Relaxed structures from a DFT study of an O vacancy holding one H in amorphous In-Zn oxide (In:Zn = 1:2)

They can include metastable forms and reference structures, such as a clean host or a free molecule. Learned potentials proposed many of the starting structures, and made any amorphous part.

A periodic cell (HIn24O83Zn48, charge +1), relaxed in r2SCAN:
156
Lattice="12.4766 0 0 0 12.4766 0 0 0 12.4766" pbc="T T T"
Zn 2.725 7.888 0.009
O 9.563 9.104 0.076
O 8.733 0.593 0.237
O 2.753 9.844 0.235
O 11.26 11.512 0.282
In 6.602 0.019 0.645
O 11.787 6.571 0.646
In 0.829 10.658 0.569
O 8.813 6.519 0.712
In 7.441 9.27 0.791
Zn 10.374 5.301 1.028
O 11.715 1.946 1.24
Zn 9.482 2.259 1.196
O 5.3 9.301 1.179
O 1.527 4.595 1.285
Zn 10.822 8.171 1.349
O 4.5 12.222 1.36
In 7.33 5.324 1.509
O 5.453 6.099 1.478
In 9.68 11.726 1.639
O 4.472 3.116 1.658
In 3.532 5.096 1.732
O 0.156 8.992 1.666
Zn 0.879 7.055 1.831
O 2.905 7.147 1.783
Zn 3.756 10.483 1.807
O 7.798 10.946 2.011
O 8.117 3.544 2.117
In 0.051 3.587 2.223
O 0.933 11.749 2.483
O 6.67 1.012 2.647
Zn 6.178 2.87 2.639
In 4.986 7.813 2.596
O 7.232 8.173 2.661
O 9.813 1.063 2.781
O 10.869 4.679 2.834
In 11.928 0.617 3.103
Zn 3.1 2.425 3.143
Zn 5.158 0.002 3.307
O 1.096 2.183 3.337
O 10.605 7.94 3.282
Zn 12.024 9.599 3.447
O 10.747 11.078 3.397
O 3.207 9.944 3.599
O 3.192 4.33 3.739
Zn 7.224 10.014 3.659
Zn 8.161 1.049 3.846
Zn 9.093 4.053 3.769
O 0.877 6.875 3.793
Zn 8.743 7.642 3.828
O 3.538 0.747 4.046
Zn 2.15 11.704 3.957
O 6.354 4.048 4.131
In 11.312 6.247 4.428
O 4.546 6.957 4.37
Zn 2.076 8.425 4.364
Zn 1.757 5.305 4.541
O 5.895 11.054 4.517
O 9.085 5.854 4.613
Zn 4.844 5.007 4.66
O 8.696 2.637 5.001
O 8.44 9.231 4.978
Zn 9.617 10.819 4.97
O 0.564 9.515 5.123
O 11.75 1.129 5.232
Zn 0.711 2.549 5.212
O 0.016 4.439 5.166
Zn 4.403 10.125 5.261
O 8.471 12.352 5.404
Zn 6.813 3.004 5.721
Zn 9.889 1.373 5.816
O 1.758 12.043 5.909
O 5.806 1.405 6.045
In 3.759 0.949 6.17
O 2.368 6.009 6.234
O 3.265 8.869 6.187
O 2.322 2.565 6.303
Zn 4.285 6.951 6.323
Zn 8.447 5.37 6.388
O 11.412 7.146 6.388
Zn 11.534 9.062 6.437
Zn 12.267 12.117 6.411
O 10.792 10.836 6.595
In 6.654 12.021 6.569
O 4.758 4.944 6.673
Zn 7.666 8.735 6.67
O 4.508 11.468 6.813
Zn 11.821 4.195 6.961
Zn 2.97 4.281 7.027
In 1.843 10.234 6.975
O 5.868 7.933 7.243
O 7.37 3.991 7.34
O 9.98 4.489 7.348
In 1.013 7.032 7.339
O 8.544 7.106 7.467
O 7.857 10.48 7.598
O 9.777 1.125 7.745
Zn 1.469 1.446 7.821
O 0.437 8.95 7.932
Zn 9.502 11.6 7.888
O 0.059 2.763 8.126
Zn 8.911 2.959 8.096
Zn 4.301 8.722 8.213
Zn 5.694 4.348 8.311
O 3.286 1.071 8.377
O 12.394 5.624 8.383
In 10.341 6.328 8.423
O 0.268 12.442 8.384
O 2.787 7.571 8.587
Zn 11.372 1.324 8.836
O 6.407 12.374 8.834
In 6.953 7.075 8.915
O 2.692 4.328 9.018
O 2.453 10.523 8.985
In 4.285 11.738 8.969
Zn 0.777 4.151 9.298
O 5.248 9.818 9.44
Zn 3.464 2.565 9.584
O 5.414 5.89 9.596
O 5.335 3.047 9.714
H 10.296 4.057 9.749
In 7.274 10.531 9.701
Zn 1.364 8.804 9.75
Zn 6.46 1.469 9.892
O 8.306 2.26 9.876
O 8.484 5.821 9.921
O 9.358 11.386 9.938
In 3.306 6.178 10.036
Zn 1.138 11.627 9.992
O 10.912 7.352 10.221
O 7.683 8.492 10.304
O 11.115 1.444 10.741
Zn 9.239 0.779 10.855
In 8.276 4.027 10.936
O 0.205 10.02 10.863
Zn 11.118 3.397 10.972
O 1.607 7.239 11.005
O 4.22 11.841 11.022
O 0.306 4.384 11.148
In 10.675 10.282 11.121
Zn 12.359 6.396 11.245
In 9.132 7.333 11.272
O 4.382 7.743 11.386
O 3.031 2.288 11.521
In 4.683 9.871 11.542
O 6.23 1.568 11.846
Zn 5.437 6.179 11.768
O 6.775 10.705 11.825
O 1.357 12.396 11.818
O 3.69 4.982 11.903
In 4.974 3.172 11.981
Zn 1.939 3.823 12.013
O 6.64 4.627 12.069
Zn 12.198 0.843 12.231
Zn 3.257 0.434 12.252
O 9.798 3.777 12.407

A periodic cell (HIn24O83Zn48, charge +1), relaxed in HSE06:
156
Lattice="12.4766 0 0 0 12.4766 0 0 0 12.4766" pbc="T T T"
O 9.557 9.102 0.059
O 8.721 0.602 0.248
O 2.741 9.835 0.242
O 11.243 11.512 0.307
In 0.829 10.668 0.578
In 6.596 0.019 0.656
O 8.82 6.516 0.67
O 11.811 6.576 0.651
In 7.444 9.29 0.797
Zn 10.386 5.317 1.036
Zn 9.471 2.27 1.204
O 5.3 9.27 1.179
O 11.712 1.946 1.252
O 1.549 4.52 1.283
Zn 10.827 8.171 1.336
In 7.348 5.306 1.425
O 4.513 12.196 1.369
O 5.474 6.067 1.452
O 4.48 3.126 1.641
In 3.532 5.081 1.708
O 0.146 9.015 1.663
In 9.668 11.753 1.655
Zn 0.885 7.098 1.848
O 2.912 7.118 1.762
Zn 3.763 10.454 1.807
O 7.8 10.954 2.007
O 8.109 3.57 2.124
In 0.048 3.58 2.222
O 0.907 11.765 2.491
O 6.669 1.016 2.649
Zn 6.172 2.876 2.641
In 5.025 7.766 2.57
O 7.25 8.182 2.636
O 9.814 1.074 2.789
O 10.887 4.682 2.833
In 11.916 0.626 3.112
Zn 3.086 2.443 3.16
Zn 5.154 0.005 3.309
O 1.081 2.189 3.343
O 10.608 7.929 3.271
Zn 11.996 9.617 3.44
O 10.719 11.09 3.4
O 3.184 9.979 3.606
O 3.197 4.352 3.722
Zn 7.217 10.013 3.656
Zn 9.073 4.064 3.78
O 0.876 6.897 3.8
Zn 8.749 7.646 3.829
Zn 8.156 1.057 3.857
Zn 2.139 11.724 3.961
O 3.54 0.762 4.06
O 6.343 4.005 4.159
In 11.316 6.252 4.425
O 4.627 6.964 4.363
Zn 2.05 8.469 4.383
Zn 1.758 5.322 4.532
O 5.892 11.051 4.52
O 9.1 5.858 4.621
Zn 4.856 5.007 4.658
O 8.703 2.637 5.011
O 8.429 9.232 4.976
Zn 9.605 10.825 4.989
O 0.538 9.55 5.118
O 11.751 1.117 5.233
Zn 0.708 2.551 5.216
O 0.019 4.445 5.164
Zn 4.389 10.131 5.251
O 8.454 12.354 5.416
Zn 6.812 2.983 5.743
Zn 9.888 1.363 5.821
O 1.758 12.03 5.929
O 5.8 1.385 6.078
In 3.763 0.94 6.179
O 2.366 6.011 6.228
O 3.245 8.863 6.164
O 2.332 2.553 6.299
Zn 4.29 6.956 6.309
Zn 8.459 5.375 6.401
O 11.427 7.142 6.381
Zn 11.553 9.062 6.442
Zn 12.261 12.099 6.412
O 10.779 10.828 6.61
In 6.642 12.009 6.577
O 4.756 4.951 6.672
Zn 7.673 8.744 6.679
O 4.502 11.458 6.821
Zn 11.822 4.216 6.961
Zn 2.973 4.283 7.02
In 1.865 10.231 6.985
O 7.375 3.992 7.345
In 1.026 7.028 7.335
O 5.872 7.938 7.258
O 9.985 4.502 7.371
O 8.553 7.113 7.475
O 7.844 10.493 7.607
O 9.782 1.132 7.754
Zn 1.47 1.433 7.806
O 0.463 8.94 7.918
Zn 9.495 11.605 7.901
O 0.068 2.768 8.112
Zn 8.909 2.959 8.101
Zn 4.316 8.708 8.243
Zn 5.696 4.358 8.311
O 3.285 1.058 8.378
O 12.402 5.637 8.374
In 10.35 6.335 8.416
O 0.266 12.446 8.388
O 2.802 7.555 8.572
Zn 11.385 1.338 8.836
O 6.393 12.366 8.847
In 6.963 7.082 8.912
O 2.697 4.329 9.015
O 2.45 10.516 8.986
In 4.282 11.732 8.974
Zn 0.781 4.159 9.282
O 5.249 9.825 9.455
Zn 3.474 2.561 9.576
O 5.417 5.91 9.586
O 5.334 3.051 9.71
In 7.263 10.535 9.707
H 10.266 4.044 9.766
Zn 1.347 8.807 9.752
Zn 6.457 1.475 9.894
O 8.297 2.265 9.891
O 8.476 5.838 9.92
In 3.306 6.176 10.022
O 9.345 11.385 9.955
Zn 1.128 11.619 9.995
O 10.911 7.315 10.213
O 7.694 8.502 10.28
O 11.116 1.438 10.745
Zn 9.238 0.789 10.865
In 8.315 4.044 10.912
O 0.172 10.027 10.866
Zn 11.125 3.387 11
O 1.616 7.239 10.986
O 4.19 11.807 11.018
O 0.313 4.373 11.132
In 10.66 10.316 11.148
Zn 12.372 6.389 11.247
In 9.135 7.35 11.247
O 4.391 7.747 11.37
O 3.045 2.277 11.512
In 4.683 9.865 11.549
Zn 5.43 6.157 11.734
O 6.184 1.531 11.844
O 6.767 10.697 11.834
O 1.347 12.387 11.832
O 3.696 4.975 11.881
In 4.978 3.163 11.971
Zn 1.946 3.805 11.998
O 6.652 4.598 12.024
Zn 3.261 0.424 12.245
Zn 12.185 0.832 12.246
O 9.794 3.79 12.416
Zn 2.745 7.881 12.47

A periodic cell (HIn24O83Zn48, charge +1), relaxed in r2SCAN:
156
Lattice="12.4766 0 0 0 12.4766 0 0 0 12.4766" pbc="T T T"
O 9.566 9.046 0.148
O 8.689 0.552 0.227
O 9.252 5.675 0.234
O 11.243 11.434 0.214
O 2.728 9.795 0.267
In 0.845 10.672 0.489
In 6.579 12.427 0.629
O 11.972 6.728 0.713
O 11.402 2.317 0.765
In 7.337 9.166 0.804
Zn 9.348 2.212 1.177
In 7.39 5.483 1.218
O 5.222 9.252 1.238
O 1.566 4.365 1.264
Zn 10.934 8.402 1.391
O 4.487 12.181 1.381
O 4.427 3.019 1.614
Zn 10.532 5.795 1.598
In 9.687 11.616 1.574
In 3.519 5.013 1.666
O 2.916 7.074 1.745
O 0.216 9.099 1.773
Zn 3.751 10.43 1.842
O 5.479 5.784 1.888
Zn 0.95 7.179 1.936
O 8.135 3.596 1.959
O 7.8 10.871 1.991
In 12.451 3.499 2.108
Zn 6.187 2.944 2.525
O 6.7 1.045 2.594
In 4.991 7.678 2.578
O 0.898 11.687 2.609
O 9.915 0.996 2.698
O 7.136 8.107 2.805
O 10.343 7.367 2.947
O 10.905 4.527 2.986
Zn 3.053 2.392 3.065
Zn 5.191 0.035 3.29
In 11.872 0.489 3.324
O 0.931 2.088 3.296
O 10.784 10.981 3.402
Zn 0.038 9.985 3.474
Zn 8.963 4.041 3.706
O 3.115 4.262 3.724
O 3.206 9.962 3.657
Zn 7.24 9.959 3.668
Zn 8.195 1.002 3.772
O 0.827 6.822 3.846
Zn 8.635 7.464 3.892
O 3.555 0.78 4.045
Zn 2.264 11.733 3.989
O 6.329 4.015 4.115
O 4.18 7 4.358
In 11.302 6.166 4.502
Zn 2.334 8.209 4.466
O 5.94 11.069 4.507
Zn 4.779 4.978 4.557
Zn 1.726 5.261 4.557
O 9.107 5.718 4.749
O 8.673 2.589 4.946
O 8.532 9.155 4.936
Zn 9.64 10.767 4.974
Zn 0.656 2.583 5.195
O 0.748 9.41 5.161
Zn 4.447 10.134 5.25
O 12.444 4.442 5.346
O 8.491 12.315 5.324
O 11.724 1.126 5.354
Zn 6.76 2.955 5.639
Zn 9.832 1.333 5.82
O 1.748 12.038 5.919
O 5.79 1.379 6.072
In 3.732 0.952 6.19
O 2.262 2.555 6.304
O 2.322 5.979 6.256
Zn 4.333 6.877 6.34
O 3.402 8.867 6.279
O 11.41 7.184 6.411
Zn 11.656 9.091 6.363
Zn 8.469 5.254 6.49
In 6.658 12.003 6.535
Zn 12.302 12.133 6.537
O 4.733 4.902 6.62
Zn 7.679 8.743 6.612
O 10.843 10.818 6.584
O 4.495 11.471 6.796
Zn 2.94 4.26 7.034
In 1.914 10.206 6.956
Zn 11.792 4.267 7.118
O 5.951 7.858 7.17
O 7.327 3.894 7.303
O 8.634 7.082 7.328
In 1.052 7.003 7.431
O 7.856 10.488 7.515
O 9.912 4.243 7.64
O 9.717 1.029 7.738
Zn 1.441 1.517 7.869
O 0.453 8.926 7.95
Zn 9.537 11.501 7.914
Zn 8.557 2.599 8.074
O 0.027 2.823 8.223
Zn 4.384 8.669 8.176
Zn 5.665 4.323 8.283
O 0.253 0.039 8.446
O 3.26 1.051 8.365
In 10.416 6.903 8.437
H 9.733 4.579 8.542
O 12.23 5.739 8.517
O 2.843 7.534 8.578
Zn 11.305 1.377 8.829
In 7.091 7.016 8.814
O 6.404 12.346 8.831
O 2.603 4.352 9.021
O 2.436 10.539 8.966
In 4.294 11.709 8.957
Zn 0.69 4.214 9.405
O 5.266 9.779 9.423
O 5.481 5.931 9.504
Zn 3.416 2.561 9.555
O 5.279 3.026 9.651
In 7.29 10.495 9.667
O 8.769 5.758 9.751
Zn 1.439 8.848 9.76
Zn 6.403 1.444 9.922
O 8.239 2.196 9.928
O 8.051 8.53 9.873
O 9.402 11.302 9.933
Zn 1.175 11.681 10.016
In 3.322 6.168 10.065
O 10.891 7.753 10.337
O 11.03 1.473 10.698
Zn 9.211 0.69 10.822
O 0.277 10.059 10.862
O 1.579 7.236 10.954
In 10.693 10.001 11.01
O 4.071 11.753 11
In 8.562 4.028 11.082
O 0.138 4.426 11.209
Zn 12.321 6.48 11.314
In 9.019 7.29 11.332
O 4.314 7.73 11.334
O 3.009 2.295 11.467
Zn 11.036 3.308 11.508
Zn 5.67 6.327 11.523
In 4.652 9.831 11.543
O 6.005 1.43 11.826
O 6.731 10.629 11.794
In 4.983 3.209 11.917
Zn 1.894 3.808 11.933
O 6.665 4.549 11.909
O 3.683 4.981 11.873
O 1.336 12.469 11.882
Zn 12.07 0.762 12.169
Zn 3.321 0.482 12.252
O 7.151 7.286 12.401
Zn 2.698 7.842 12.464

A periodic cell (HIn24O83Zn48, charge +1), relaxed in HSE06:
156
Lattice="12.4766 0 0 0 12.4766 0 0 0 12.4766" pbc="T T T"
O 9.565 9.037 0.133
O 8.677 0.552 0.232
O 11.228 11.423 0.225
O 9.244 5.73 0.263
O 2.717 9.793 0.265
In 0.838 10.668 0.479
In 6.575 12.428 0.63
O 11.988 6.729 0.714
O 11.407 2.317 0.765
In 7.32 9.16 0.795
Zn 9.344 2.217 1.172
In 7.388 5.476 1.189
O 5.212 9.22 1.239
O 1.591 4.303 1.277
Zn 10.936 8.395 1.382
O 4.502 12.16 1.385
O 4.435 3.03 1.606
Zn 10.544 5.806 1.604
In 9.678 11.628 1.576
In 3.524 5.006 1.66
O 2.913 7.053 1.73
O 0.212 9.113 1.763
Zn 3.753 10.41 1.836
O 5.487 5.774 1.868
O 8.14 3.616 1.965
Zn 0.951 7.198 1.95
O 7.808 10.854 1.972
In 12.452 3.486 2.1
Zn 6.193 2.947 2.526
O 6.703 1.042 2.589
In 5.008 7.65 2.572
O 0.879 11.701 2.622
O 9.92 0.993 2.692
O 7.14 8.101 2.793
O 10.933 4.532 2.979
O 10.365 7.373 2.959
Zn 3.046 2.404 3.068
Zn 5.19 0.035 3.288
In 11.858 0.487 3.334
O 0.904 2.086 3.299
O 10.766 10.99 3.402
Zn 0.024 9.999 3.464
Zn 8.984 4.039 3.709
O 3.11 4.273 3.716
O 3.198 9.987 3.66
Zn 7.234 9.953 3.653
Zn 8.196 1.001 3.772
O 0.823 6.833 3.853
Zn 8.652 7.478 3.888
Zn 2.251 11.751 3.999
O 3.556 0.791 4.053
O 6.31 4.001 4.124
O 4.196 7.011 4.352
In 11.309 6.167 4.506
Zn 2.341 8.23 4.474
O 5.945 11.067 4.508
Zn 4.769 4.969 4.57
Zn 1.721 5.273 4.554
O 9.123 5.72 4.747
O 8.679 2.584 4.941
O 8.516 9.158 4.937
Zn 9.633 10.766 4.985
Zn 0.647 2.582 5.197
O 0.746 9.427 5.155
Zn 4.439 10.148 5.243
O 12.437 4.443 5.349
O 8.482 12.314 5.329
O 11.719 1.113 5.355
Zn 6.766 2.95 5.642
Zn 9.825 1.321 5.825
O 1.742 12.027 5.938
O 5.794 1.369 6.083
In 3.744 0.956 6.192
O 2.271 2.547 6.293
O 2.309 5.976 6.256
Zn 4.332 6.879 6.343
O 3.403 8.873 6.278
O 11.409 7.176 6.419
Zn 11.678 9.082 6.362
Zn 8.483 5.265 6.493
In 6.65 11.999 6.534
Zn 12.289 12.119 6.541
O 4.725 4.905 6.626
Zn 7.683 8.75 6.625
O 10.834 10.8 6.595
O 4.494 11.479 6.795
Zn 2.934 4.262 7.037
In 1.926 10.201 6.954
Zn 11.788 4.281 7.126
O 5.955 7.857 7.184
O 7.335 3.899 7.296
O 8.641 7.087 7.347
In 1.063 6.996 7.441
O 7.842 10.502 7.52
O 9.724 1.035 7.743
O 9.912 4.26 7.665
Zn 1.447 1.504 7.846
O 0.48 8.915 7.936
Zn 9.528 11.505 7.923
Zn 8.562 2.608 8.089
O 0.042 2.829 8.209
Zn 4.391 8.671 8.185
Zn 5.678 4.331 8.285
O 0.257 0.043 8.443
O 3.267 1.053 8.36
In 10.417 6.894 8.444
O 12.236 5.75 8.518
H 9.717 4.595 8.56
O 2.866 7.504 8.556
Zn 11.322 1.387 8.828
In 7.097 7.025 8.82
O 6.389 12.338 8.841
O 2.609 4.354 9.026
O 2.434 10.534 8.955
In 4.29 11.709 8.953
Zn 0.695 4.218 9.397
O 5.261 9.793 9.427
O 5.497 5.94 9.504
Zn 3.43 2.563 9.556
O 5.284 3.033 9.653
In 7.276 10.496 9.67
O 8.77 5.766 9.755
Zn 1.425 8.855 9.759
Zn 6.398 1.445 9.93
O 8.226 2.194 9.931
O 8.029 8.536 9.88
O 9.391 11.289 9.943
Zn 1.172 11.675 10.014
In 3.331 6.171 10.058
O 10.873 7.756 10.324
O 11.036 1.46 10.695
Zn 9.215 0.7 10.825
O 1.586 7.24 10.934
O 0.251 10.064 10.86
In 10.676 10.003 11.018
O 4.041 11.732 10.985
In 8.575 4.03 11.083
O 0.157 4.418 11.204
Zn 12.336 6.475 11.318
In 9.009 7.295 11.327
O 4.314 7.742 11.311
O 3.024 2.296 11.465
Zn 11.039 3.305 11.503
Zn 5.664 6.325 11.519
In 4.646 9.834 11.538
O 5.966 1.41 11.831
O 6.71 10.625 11.8
In 4.99 3.21 11.915
Zn 1.907 3.805 11.933
O 6.676 4.534 11.9
O 3.698 4.988 11.864
O 1.327 12.458 11.891
Zn 3.331 0.478 12.239
Zn 12.058 0.75 12.175
O 7.142 7.291 12.387
Zn 2.718 7.839 12.454
